Relaxed structures from a DFT study of interstitial O at the 30° Shockley partial in Si (Fd-3m)

They can include metastable forms and reference structures, such as a clean host or a free molecule. Learned potentials proposed many of the starting structures, and made any amorphous part.

The defect in the dipole's cell (OSi576), relaxed in r2SCAN:
577
Lattice="20.5541 -18.8822 0.9265 19.5229 18.8822 -0.7957 0 0 15.3992" pbc="T T T"
Si 11.993 9.031 -0.31
Si 27.569 9.824 -0.266
Si 25.382 6.673 -0.182
Si 25.363 9.021 -0.186
Si 14.234 9.81 -0.193
Si 14.26 12.177 -0.167
Si 21.017 2.741 -0.053
Si 16.55 3.531 -0.086
Si 23.224 3.534 -0.083
Si 16.501 5.887 -0.148
Si 23.172 5.885 -0.13
Si 18.726 6.667 -0.123
Si 18.709 9.023 -0.133
Si 20.932 9.806 -0.132
Si 20.942 12.163 -0.1
Si 23.161 12.949 -0.129
Si 16.502 12.953 -0.105
Si 23.197 15.306 -0.061
Si 16.558 15.312 -0.026
Si 18.801 16.106 -0.006
Si 12.379 -0.412 0.14
Si 14.551 0.388 0.066
Si 21.114 0.388 0.051
Si 30.313 -3.443 0.317
Si 12.423 -2.779 0.266
Si 28.083 -6.658 0.398
Si 10.29 -6.036 0.435
Si 10.286 -3.727 0.437
Si 30.313 -5.829 0.504
Si 8.05 -6.727 0.556
Si 5.88 -2.773 0.674
Si 32.572 -2.716 0.85
Si 5.952 -0.392 0.852
Si 3.788 0.41 0.945
Si 39.549 -0.408 1.073
Si 37.357 0.396 1.126
Si 4.064 2.765 1.165
Si 6.332 3.532 1.245
Si 32.809 -0.377 1.283
Si 6.377 5.897 1.321
Si 33.111 3.607 1.432
Si 33.133 5.946 1.478
Si 8.626 6.651 1.52
Si 30.902 2.871 1.641
Si 28.701 6.716 1.605
Si 28.689 9.054 1.63
Si 10.874 9.851 1.583
Si 9.185 -0.625 1.718
Si 10.949 2.694 1.681
Si 13.136 5.879 1.683
Si 26.504 5.899 1.732
Si 15.359 9.029 1.744
Si 24.254 9.801 1.749
Si 28.758 -0.259 1.814
Si 24.347 2.749 1.841
Si 13.173 3.515 1.762
Si 26.546 3.546 1.777
Si 19.843 5.881 1.81
Si 15.368 6.667 1.761
Si 22.06 6.665 1.797
Si 22.039 9.017 1.789
Si 17.591 9.809 1.789
Si 24.256 12.149 1.777
Si 17.609 12.168 1.821
Si 19.839 12.953 1.835
Si 24.47 0.396 1.921
Si 17.679 2.743 1.86
Si 19.896 3.526 1.863
Si 19.891 15.31 1.908
Si 22.115 16.107 1.888
Si 28.983 -2.571 1.979
Si 15.595 -0.401 2.04
Si 22.268 -0.399 1.966
Si 11.246 0.367 2.037
Si 17.8 0.39 1.999
Si 17.962 -16.117 2.099
Si 20.188 -15.32 2.081
Si 20.179 -3.535 2.109
Si 15.725 -2.755 2.126
Si 22.397 -2.751 2.111
Si 20.239 -12.963 2.152
Si 15.821 -12.158 2.205
Si 22.469 -12.178 2.169
Si 15.822 -9.809 2.229
Si 22.487 -9.818 2.197
Si 18.038 -9.027 2.192
Si 24.719 -9.038 2.244
Si 18.016 -6.674 2.178
Si 24.714 -6.675 2.222
Si 13.571 -5.907 2.242
Si 20.234 -5.89 2.167
Si 13.527 -3.554 2.192
Si 26.843 -3.518 2.162
Si 30.868 0.607 2.239
Si 11.388 -9.066 2.348
Si 26.946 -5.882 2.297
Si 9.171 -2.885 2.329
Si 29.201 -9.847 2.404
Si 11.376 -6.728 2.371
Si 31.451 -6.644 2.475
Si 6.944 -5.957 2.501
Si 6.963 -3.618 2.548
Si 33.703 -5.904 2.678
Si 7.257 0.366 2.7
Si 33.729 -3.542 2.767
Si 36.003 -2.774 2.83
Si 2.716 -0.406 2.863
Si 0.525 0.399 2.917
Si 36.283 -0.42 3.044
Si 34.115 0.375 3.136
Si 7.477 2.707 3.153
O 29.963 -2.737 3.283
Si 34.194 2.758 3.308
Si 32.027 6.714 3.422
Si 9.747 3.434 3.537
Si 29.794 3.711 3.537
Si 9.753 5.826 3.479
Si 29.788 6.02 3.54
Si 11.994 9.032 3.538
Si 11.988 6.65 3.58
Si 27.583 9.81 3.583
Si 14.317 2.735 3.728
Si 27.656 2.761 3.702
Si 16.495 5.882 3.702
Si 23.182 5.883 3.718
Si 18.721 6.665 3.727
Si 25.392 6.677 3.665
Si 18.707 9.022 3.715
Si 25.368 9.026 3.663
Si 14.234 9.811 3.659
Si 20.931 9.808 3.717
Si 14.259 12.179 3.689
Si 20.947 12.165 3.747
Si 23.169 12.952 3.718
Si 27.694 0.389 3.808
Si 21.026 2.742 3.795
Si 16.543 3.525 3.765
Si 23.233 3.529 3.767
Si 16.5 12.954 3.751
Si 16.551 15.314 3.83
Si 23.217 15.309 3.783
Si 18.791 16.106 3.846
Si 18.955 -0.396 3.914
Si 25.518 -0.394 3.894
Si 14.437 0.385 3.947
Si 21.159 0.389 3.89
Si 21.275 -16.115 3.999
Si 16.879 -15.318 4.046
Si 23.517 -15.321 4.024
Si 16.848 -3.541 4.05
Si 19.055 -2.75 4.022
Si 12.225 -0.429 4.046
Si 16.916 -12.961 4.111
Si 23.575 -12.961 4.097
Si 19.135 -12.174 4.086
Si 19.145 -9.816 4.114
Si 21.369 -9.033 4.118
Si 21.352 -6.676 4.101
Si 16.903 -5.893 4.104
Si 23.579 -5.896 4.13
Si 23.533 -3.539 4.06
Si 12.415 -2.775 4.122
Si 25.756 -2.739 4.093
Si 25.818 -12.186 4.163
Si 12.509 -9.836 4.243
Si 25.845 -9.818 4.184
Si 14.713 -9.03 4.164
Si 14.693 -6.681 4.155
Si 28.085 -9.034 4.301
Si 28.101 -6.653 4.259
Si 10.245 -5.916 4.292
Si 10.225 -3.555 4.3
Si 8.047 -6.726 4.407
Si 30.363 -5.892 4.41
Si 5.92 -2.792 4.515
Si 30.522 -3.538 4.599
Si 6.131 -0.429 4.638
Si 3.924 0.392 4.748
Si 30.929 0.59 4.695
Si 32.753 -2.766 4.786
Si 32.986 -0.409 5.045
Si 39.491 -0.407 4.962
Si 37.297 0.394 5.028
Si 4.083 2.756 5.004
Si 6.346 3.52 5.079
Si 6.385 5.888 5.162
Si 33.131 3.607 5.254
Si 33.138 5.945 5.323
Si 30.934 2.845 5.363
Si 8.631 6.646 5.366
Si 10.921 2.68 5.546
Si 13.127 5.868 5.536
Si 28.697 6.72 5.501
Si 28.688 9.057 5.503
Si 10.887 9.816 5.455
Si 13.157 3.5 5.615
Si 26.542 3.545 5.623
Si 26.5 5.898 5.586
Si 15.362 6.658 5.611
Si 22.061 6.664 5.642
Si 15.358 9.02 5.593
Si 22.038 9.017 5.636
Si 17.591 9.803 5.638
Si 24.253 9.799 5.598
Si 24.251 12.147 5.631
Si 28.989 -0.388 5.664
Si 17.683 2.744 5.706
Si 24.344 2.746 5.7
Si 19.899 3.527 5.709
Si 19.845 5.882 5.656
Si 17.616 12.163 5.669
Si 19.844 12.952 5.682
Si 22.125 16.109 5.727
Si 15.63 -0.402 5.843
Si 22.246 -0.402 5.846
Si 17.826 0.392 5.819
Si 24.442 0.391 5.819
Si 19.898 15.31 5.751
Si 20.181 -15.319 5.938
Si 17.952 -16.118 5.957
Si 20.235 -12.962 6.005
Si 15.825 -12.158 6.05
Si 22.465 -12.174 6.021
Si 22.487 -9.814 6.047
Si 18.038 -9.027 6.043
Si 18.014 -6.674 6.031
Si 20.231 -5.891 6.019
Si 13.533 -3.557 6.039
Si 20.175 -3.537 5.959
Si 15.729 -2.756 5.966
Si 22.391 -2.754 5.962
Si 11.087 0.348 5.986
Si 15.823 -9.809 6.079
Si 24.721 -9.034 6.096
Si 24.716 -6.671 6.07
Si 13.576 -5.91 6.084
Si 26.928 -3.518 6.062
Si 11.388 -9.069 6.172
Si 11.379 -6.732 6.171
Si 26.952 -5.883 6.152
Si 29.204 -9.853 6.255
Si 9.143 -2.874 6.306
Si 29.162 -2.704 6.253
Si 31.473 -6.695 6.365
Si 6.937 -5.959 6.355
Si 6.944 -3.622 6.426
Si 33.717 -5.919 6.552
Si 33.827 -3.557 6.694
Si 36.056 -2.769 6.724
Si 2.778 -0.404 6.66
Si 0.584 0.398 6.726
Si 7.089 0.394 6.653
Si 36.158 -0.4 6.946
Si 9.14 -0.622 6.962
Si 33.949 0.425 7.049
Si 7.447 2.724 7.023
Si 34.161 2.785 7.168
Si 9.745 5.828 7.334
Si 32.03 6.714 7.269
Si 9.731 3.44 7.394
Si 29.852 3.538 7.366
Si 29.832 5.9 7.379
Si 11.988 6.636 7.439
Si 12.003 9.01 7.401
Si 27.568 9.825 7.432
Si 27.661 2.76 7.539
Si 25.382 6.672 7.514
Si 25.362 9.021 7.511
Si 14.242 9.796 7.514
Si 14.276 12.16 7.546
Si 27.852 0.411 7.6
Si 14.33 2.735 7.573
Si 21.017 2.741 7.645
Si 16.549 3.53 7.612
Si 23.225 3.531 7.616
Si 16.5 5.886 7.551
Si 23.172 5.884 7.569
Si 18.725 6.667 7.575
Si 18.708 9.023 7.566
Si 20.931 9.807 7.566
Si 20.942 12.164 7.6
Si 16.515 12.946 7.602
Si 23.16 12.952 7.57
Si 23.195 15.307 7.638
Si 25.636 -0.397 7.715
Si 21.115 0.387 7.75
Si 16.6 15.304 7.696
Si 18.828 16.105 7.704
Si 21.288 -16.115 7.842
Si 12.377 -0.412 7.838
Si 18.911 -0.399 7.775
Si 14.549 0.388 7.764
Si 16.864 -15.318 7.902
Si 23.529 -15.324 7.864
Si 23.581 -12.964 7.94
Si 19.131 -12.174 7.938
Si 16.838 -3.539 7.9
Si 23.528 -3.536 7.905
Si 19.046 -2.752 7.871
Si 25.754 -2.747 7.938
Si 16.909 -12.96 7.963
Si 25.824 -12.194 8.007
Si 19.146 -9.817 7.964
Si 25.846 -9.824 8.031
Si 14.707 -9.035 8.014
Si 21.37 -9.032 7.968
Si 14.682 -6.685 8.007
Si 21.354 -6.675 7.95
Si 16.892 -5.893 7.955
Si 23.58 -5.893 7.977
Si 12.421 -2.78 7.963
Si 12.494 -9.822 8.093
Si 28.092 -6.662 8.108
Si 10.289 -6.036 8.134
Si 10.283 -3.728 8.135
Si 28.085 -9.043 8.152
Si 30.332 -5.848 8.228
Si 30.35 -3.457 8.209
Si 8.049 -6.726 8.255
Si 5.879 -2.773 8.373
Si 32.623 -2.72 8.564
Si 5.951 -0.392 8.551
Si 3.787 0.409 8.644
Si 39.555 -0.407 8.775
Si 37.364 0.399 8.829
Si 4.063 2.764 8.865
Si 6.332 3.53 8.945
Si 32.83 -0.375 8.989
Si 6.376 5.894 9.021
Si 33.116 3.609 9.133
Si 33.134 5.947 9.178
Si 8.626 6.646 9.221
Si 30.907 2.874 9.341
Si 28.701 6.716 9.3
Si 28.689 9.055 9.327
Si 10.88 9.831 9.29
Si 9.185 -0.625 9.417
Si 10.949 2.692 9.381
Si 13.139 5.871 9.388
Si 26.504 5.898 9.425
Si 24.252 9.805 9.444
Si 24.348 2.746 9.539
Si 13.174 3.51 9.464
Si 26.546 3.545 9.466
Si 19.841 5.881 9.508
Si 15.37 6.661 9.464
Si 22.058 6.666 9.494
Si 15.364 9.021 9.45
Si 22.038 9.018 9.487
Si 17.595 9.805 9.492
Si 17.616 12.163 9.528
Si 24.255 12.152 9.475
Si 19.844 12.951 9.538
Si 28.833 -0.377 9.618
Si 24.474 0.392 9.619
Si 17.677 2.743 9.559
Si 19.893 3.527 9.559
Si 19.904 15.308 9.62
Si 22.124 16.107 9.594
Si 15.593 -0.401 9.737
Si 22.268 -0.399 9.664
Si 11.245 0.366 9.736
Si 17.797 0.391 9.696
Si 17.966 -16.114 9.8
Si 20.191 -15.319 9.782
Si 20.172 -3.536 9.805
Si 15.722 -2.755 9.823
Si 22.388 -2.752 9.805
Si 20.24 -12.962 9.851
Si 15.822 -12.158 9.904
Si 22.47 -12.178 9.868
Si 15.822 -9.809 9.928
Si 22.486 -9.819 9.896
Si 18.038 -9.027 9.891
Si 24.719 -9.039 9.944
Si 18.015 -6.674 9.877
Si 24.708 -6.677 9.919
Si 13.57 -5.907 9.941
Si 20.231 -5.89 9.866
Si 13.525 -3.554 9.889
Si 26.901 -3.526 9.907
Si 11.388 -9.066 10.046
Si 26.94 -5.889 10
Si 9.17 -2.885 10.028
Si 29.125 -2.7 10.017
Si 30.893 0.615 9.952
Si 29.202 -9.854 10.106
Si 11.376 -6.728 10.07
Si 31.458 -6.67 10.182
Si 6.944 -5.956 10.2
Si 6.962 -3.618 10.248
Si 33.707 -5.91 10.379
Si 7.256 0.365 10.399
Si 33.758 -3.545 10.469
Si 36.025 -2.775 10.536
Si 2.718 -0.405 10.565
Si 0.527 0.4 10.619
Si 36.293 -0.419 10.747
Si 34.127 0.383 10.839
Si 7.477 2.706 10.853
Si 34.199 2.765 11.009
Si 32.028 6.717 11.121
Si 9.747 3.432 11.238
Si 29.791 3.719 11.231
Si 9.753 5.823 11.18
Si 29.787 6.027 11.236
Si 11.996 9.024 11.242
Si 11.99 6.644 11.283
Si 27.583 9.811 11.28
Si 14.318 2.733 11.43
Si 27.648 2.779 11.393
Si 16.496 5.88 11.404
Si 23.18 5.886 11.414
Si 18.722 6.663 11.428
Si 25.387 6.687 11.353
Si 18.71 9.02 11.417
Si 25.366 9.033 11.356
Si 14.234 9.81 11.36
Si 20.933 9.807 11.418
Si 14.256 12.18 11.391
Si 23.171 12.951 11.42
Si 27.688 0.411 11.503
Si 21.021 2.744 11.491
Si 16.543 3.523 11.466
Si 23.228 3.533 11.459
Si 20.95 12.163 11.45
Si 16.499 12.953 11.452
Si 16.552 15.312 11.537
Si 23.223 15.309 11.488
Si 18.949 -0.396 11.61
Si 25.517 -0.394 11.593
Si 14.437 0.383 11.647
Si 21.151 0.391 11.583
Si 18.792 16.106 11.552
Si 21.276 -16.114 11.7
Si 16.883 -15.314 11.748
Si 23.518 -15.321 11.724
Si 16.843 -3.541 11.747
Si 19.047 -2.75 11.717
Si 12.225 -0.43 11.746
Si 16.917 -12.958 11.811
Si 23.575 -12.962 11.797
Si 19.137 -12.172 11.785
Si 19.145 -9.816 11.813
Si 21.368 -9.034 11.817
Si 21.348 -6.677 11.8
Si 16.902 -5.893 11.803
Si 23.572 -5.897 11.827
Si 23.514 -3.541 11.752
Si 12.415 -2.776 11.822
Si 25.731 -2.743 11.784
Si 25.818 -12.187 11.862
Si 12.509 -9.834 11.942
Si 25.843 -9.819 11.883
Si 14.713 -9.03 11.863
Si 14.693 -6.681 11.854
Si 28.084 -9.04 12.001
Si 28.092 -6.66 11.951
Si 10.246 -5.915 11.992
Si 10.226 -3.554 12
Si 30.348 -3.452 11.965
Si 8.047 -6.725 12.106
Si 30.331 -5.841 12.059
Si 5.923 -2.792 12.218
Si 6.133 -0.429 12.339
Si 32.63 -2.736 12.38
Si 3.925 0.392 12.449
Si 30.933 0.617 12.404
Si 32.981 -0.402 12.733
Si 39.493 -0.407 12.664
Si 37.3 0.395 12.731
Si 4.083 2.756 12.705
Si 6.346 3.52 12.779
Si 6.385 5.888 12.861
Si 33.132 3.614 12.953
Si 33.139 5.951 13.023
Si 30.93 2.868 13.063
Si 8.631 6.646 13.065
Si 10.876 9.839 13.136
Si 10.921 2.68 13.246
Si 13.127 5.867 13.239
Si 28.696 6.725 13.199
Si 28.689 9.061 13.201
Si 13.158 3.499 13.318
Si 26.523 3.582 13.299
Si 26.491 5.924 13.274
Si 15.362 6.659 13.313
Si 22.062 6.664 13.342
Si 15.358 9.022 13.294
Si 22.039 9.016 13.337
Si 17.591 9.804 13.338
Si 24.254 9.798 13.298
Si 24.252 12.146 13.332
Si 28.972 -0.341 13.354
Si 17.684 2.743 13.407
Si 24.335 2.755 13.393
Si 19.899 3.527 13.409
Si 19.846 5.881 13.357
Si 17.614 12.163 13.37
Si 19.843 12.951 13.382
Si 22.125 16.108 13.43
Si 15.63 -0.402 13.544
Si 22.232 -0.398 13.538
Si 17.826 0.391 13.519
Si 24.424 0.4 13.506
Si 19.897 15.309 13.454
Si 20.182 -15.318 13.639
Si 17.953 -16.117 13.658
Si 20.235 -12.961 13.705
Si 15.826 -12.155 13.75
Si 22.465 -12.174 13.721
Si 22.486 -9.814 13.746
Si 18.038 -9.026 13.743
Si 18.013 -6.674 13.731
Si 20.229 -5.891 13.719
Si 13.534 -3.557 13.74
Si 20.162 -3.537 13.654
Si 26.9 -3.51 13.736
Si 15.73 -2.756 13.667
Si 22.371 -2.751 13.65
Si 11.088 0.348 13.687
Si 15.823 -9.807 13.779
Si 24.719 -9.033 13.795
Si 24.711 -6.669 13.767
Si 13.577 -5.909 13.784
Si 26.944 -5.877 13.841
Si 29.131 -2.679 13.763
Si 11.389 -9.067 13.872
Si 11.38 -6.731 13.871
Si 29.202 -9.853 13.953
Si 31.446 -6.66 14.029
Si 9.146 -2.874 14.007
Si 6.939 -5.96 14.055
Si 6.947 -3.623 14.128
Si 33.691 -5.899 14.235
Si 33.725 -3.53 14.332
Si 35.991 -2.767 14.393
Si 2.778 -0.405 14.361
Si 0.585 0.398 14.428
Si 7.091 0.395 14.353
Si 36.149 -0.402 14.641
Si 9.141 -0.622 14.662
Si 33.94 0.419 14.747
Si 7.448 2.725 14.723
Si 34.156 2.781 14.866
Si 9.745 5.831 15.034
Si 32.031 6.718 14.97
Si 9.732 3.443 15.094
Si 29.848 3.551 15.068
Si 29.832 5.91 15.079
Si 11.984 6.65 15.133
Si 27.793 0.502 15.238
Si 27.636 2.826 15.21
Si 14.331 2.735 15.275
Si 25.612 -0.379 15.399
Si 21.289 -16.115 15.542
Si 18.911 -0.399 15.475
Si 16.859 -15.319 15.601
Si 23.529 -15.323 15.564
Si 23.581 -12.964 15.64
Si 19.13 -12.174 15.637
Si 16.84 -3.538 15.602
Si 23.505 -3.532 15.588
Si 19.047 -2.751 15.574
Si 25.717 -2.734 15.605
Si 16.908 -12.961 15.663
Si 25.823 -12.192 15.706
Si 19.145 -9.817 15.664
Si 25.844 -9.823 15.73
Si 14.708 -9.033 15.714
Si 21.369 -9.032 15.668
Si 14.683 -6.683 15.707
Si 21.355 -6.674 15.65
Si 16.893 -5.892 15.655
Si 23.581 -5.89 15.677
Si 12.495 -9.818 15.793
Si 28.082 -9.039 15.848
